Relaxed structures: P-3m1 ZrSe2(0001) on Pnma GeSe(100)

4 cells of ZrSe2(0001) on 3 of GeSe(100), with [11-20] along [010]; the film is strained by +4.3% and −0.3% in the plane and −0.9% along its normal. The learned potential PET-MAD placed the film on the substrate, for up to three pairs of terminations. DFT then relaxed up to 6 Å on each side of the interface, with the rest of the substrate held and the rest of the film rigid, and the same atoms of each slab alone.

The interface (30 Ge, 62 Se and 16 Zr atoms), relaxed in r2SCAN+rVV10:
108
Lattice="3.7854 0 0 0 13.7133 0 0 0 64" pbc="T T F"
Ge 2.833 2.819 7.389
Ge 2.833 7.39 7.389
Ge 2.833 11.962 7.389
Se 0.943 4.536 7.601
Se 0.943 9.107 7.601
Se 0.943 13.678 7.601
Se 2.837 2.262 9.862
Se 2.837 6.833 9.862
Se 2.837 11.404 9.862
Ge 0.944 0.552 10.078
Ge 0.944 5.123 10.078
Ge 0.944 9.694 10.078
Ge 2.839 4.04 12.905
Ge 2.839 8.611 12.905
Ge 2.839 13.182 12.905
Se 0.946 2.337 13.173
Se 0.946 6.908 13.173
Se 0.946 11.479 13.173
Se 2.839 0.052 15.402
Se 2.839 4.623 15.402
Se 2.839 9.194 15.402
Ge 0.946 1.754 15.669
Ge 0.946 6.325 15.669
Ge 0.946 10.896 15.669
Ge 2.839 2.817 18.357
Ge 2.839 7.388 18.357
Ge 2.839 11.959 18.357
Se 0.946 4.519 18.625
Se 0.946 9.091 18.625
Se 0.946 13.662 18.625
Se 2.839 2.234 20.854
Se 2.839 6.805 20.854
Se 2.839 11.376 20.854
Ge 0.946 0.531 21.122
Ge 0.946 5.103 21.122
Ge 0.946 9.674 21.122
Ge 2.839 4.04 23.81
Ge 2.839 8.611 23.81
Ge 2.839 13.182 23.81
Se 0.946 2.337 24.077
Se 0.946 6.908 24.077
Se 0.946 11.479 24.077
Se 2.839 0.052 26.306
Se 2.839 4.623 26.306
Se 2.839 9.194 26.306
Ge 0.946 1.754 26.574
Ge 0.946 6.325 26.574
Ge 0.946 10.896 26.574
Ge 2.872 7.442 29.283
Ge 2.877 2.829 29.425
Se 0.978 9.158 29.497
Ge 2.875 11.985 29.451
Se 0.983 4.551 29.608
Se 0.982 13.702 29.671
Se 2.876 6.904 31.782
Se 2.876 2.301 31.924
Se 2.876 11.37 31.925
Ge 0.983 9.637 32.01
Ge 0.984 0.583 32.147
Ge 0.983 5.191 32.061
Se 2.903 13.257 35.236
Se 1.011 2.951 35.261
Se 2.904 6.373 35.276
Se 1.011 9.803 35.252
Zr 2.903 1.798 36.801
Zr 1.012 5.216 36.803
Zr 2.905 8.659 36.801
Zr 1.011 12.091 36.767
Se 1.011 0.624 38.322
Se 2.904 4.052 38.337
Se 1.011 7.49 38.323
Se 2.904 10.93 38.303
Se 1.011 2.882 41.368
Se 2.904 6.31 41.368
Se 1.011 9.738 41.368
Se 2.904 13.167 41.368
Zr 2.905 1.727 42.904
Zr 1.012 5.155 42.904
Zr 2.905 8.583 42.904
Zr 1.012 12.012 42.904
Se 1.011 0.566 44.438
Se 2.903 3.994 44.438
Se 1.011 7.423 44.438
Se 2.903 10.851 44.438
Se 1.011 2.882 47.502
Se 2.904 6.31 47.502
Se 1.011 9.738 47.502
Se 2.904 13.167 47.502
Zr 2.905 1.727 49.039
Zr 1.012 5.155 49.039
Zr 2.905 8.583 49.039
Zr 1.012 12.012 49.039
Se 1.011 0.566 50.572
Se 2.903 3.994 50.572
Se 1.011 7.423 50.572
Se 2.903 10.851 50.572
Se 1.005 2.847 53.596
Se 2.897 6.276 53.596
Se 1.005 9.704 53.596
Se 2.897 13.132 53.596
Zr 2.895 1.681 55.118
Zr 1.003 5.109 55.118
Zr 2.895 8.538 55.118
Zr 1.003 11.966 55.118
Se 1.007 0.524 56.642
Se 2.899 3.952 56.642
Se 1.007 7.381 56.642
Se 2.899 10.809 56.642

The strained slab of P-3m1 ZrSe2(0001) alone (32 Se and 16 Zr atoms), relaxed in r2SCAN+rVV10:
48
Lattice="3.7854 0 0 0 13.7133 0 0 0 34.56" pbc="T T F"
Se 1.013 2.955 6.61
Se 2.906 6.383 6.61
Se 1.013 9.812 6.61
Se 2.906 13.24 6.61
Zr 2.903 1.79 8.137
Zr 1.01 5.219 8.137
Zr 2.903 8.647 8.137
Zr 1.01 12.075 8.137
Se 1.013 0.634 9.661
Se 2.905 4.062 9.661
Se 1.013 7.491 9.661
Se 2.905 10.919 9.661
Se 1.013 2.901 12.675
Se 2.906 6.329 12.675
Se 1.013 9.758 12.675
Se 2.906 13.186 12.675
Zr 2.907 1.746 14.212
Zr 1.015 5.175 14.212
Zr 2.907 8.603 14.212
Zr 1.015 12.031 14.212
Se 1.013 0.586 15.746
Se 2.906 4.014 15.746
Se 1.013 7.442 15.746
Se 2.906 10.871 15.746
Se 1.013 2.901 18.81
Se 2.906 6.329 18.81
Se 1.013 9.758 18.81
Se 2.906 13.186 18.81
Zr 2.907 1.746 20.347
Zr 1.015 5.175 20.347
Zr 2.907 8.603 20.347
Zr 1.015 12.031 20.347
Se 1.013 0.586 21.88
Se 2.906 4.014 21.88
Se 1.013 7.442 21.88
Se 2.906 10.871 21.88
Se 1.007 2.867 24.904
Se 2.9 6.295 24.904
Se 1.007 9.723 24.904
Se 2.9 13.152 24.904
Zr 2.898 1.7 26.426
Zr 1.005 5.129 26.426
Zr 2.898 8.557 26.426
Zr 1.005 11.985 26.426
Se 1.009 0.543 27.95
Se 2.902 3.972 27.95
Se 1.009 7.4 27.95
Se 2.902 10.829 27.95
